Trigonal V2Cr7 from first principles

This crystal was modelled from V2Mo7 (P-3m1; itself a constructed crystal) by replacing Mo by Cr.

Structure relaxed by PBEsol in our DFT code. Relaxed separately: the hybrid HISS (our DFT code), the machine-learned potential PET-OMat-S and r2SCAN (our DFT code).

Computing times, on virtual CPUs of a shared AMD EPYC server
Method | k-points | One run
PBEsol (our DFT code) | 8×8×4 | 21 s on 1 CPU
r2SCAN (our DFT code) | 8×8×4 | 24 s on 1 CPU
r2SCAN-L (VASP) | 8×8×4 | not given
HISS (our DFT code) | 8×8×4 | 58 s on 4 CPUs
PET-OMat-S | n/a | under 1 s on 1 CPU
One run is the wall time to compute the 9-atom cell from scratch, at fixed geometry with those k-points, plus any analysis of its bands, orbitals and charges, which differs between methods.

The properties listed below are for a state with no moment on Cr. HISS tends to make a metal's bands too wide and its moments too large, so a GGA is often nearer to measurement. HISS is a doubly range-separated hybrid on PBE, with exact exchange only at middle range. The density of states is a broadened average over interpolated bands, and can be 20% or more from the value at the Fermi level itself.

data_V2Cr7
_symmetry_space_group_name_H-M 'P-3m1'
_symmetry_Int_Tables_number 164
_cell_length_a 4.013
_cell_length_b 4.013
_cell_length_c 7.402
_cell_angle_alpha 90
_cell_angle_beta 90
_cell_angle_gamma 120
loop_
_atom_site_label
_atom_site_fract_x
_atom_site_fract_y
_atom_site_fract_z
V1 0.3333 0.6667 0.2216
Cr1 0 0 0
Cr2 0 0 0.337
Cr3 0.6667 0.3333 0.4416
Cr4 0.6667 0.3333 0.1123

At 0 K, PBEsol finds no imaginary vibration at the zone centre.

Property | PBEsol | HISS | PET-OMat-S | r2SCAN
Formation energy (eV/atom) | −0.063 | n/a | −0.057 | 0.140
Volume per atom (Å³) | 11.47 | 11.32 | 11.86 | 11.66
Bulk modulus (GPa) | 264 | n/a | 219 | 261
Density of states at E_F (states/eV per atom) | 0.50 | 0.25 | n/a | 0.45
Shear modulus (GPa) | 113 | n/a | 95 | 110
Debye temperature from elasticity (K) | 573 | n/a | 528 | 569
Highest phonon at Γ (cm⁻¹) | 323 | n/a | 309 | 325

It has no band gap in PBEsol, and the states at the Fermi level are mainly Cr d. It has none in HISS either.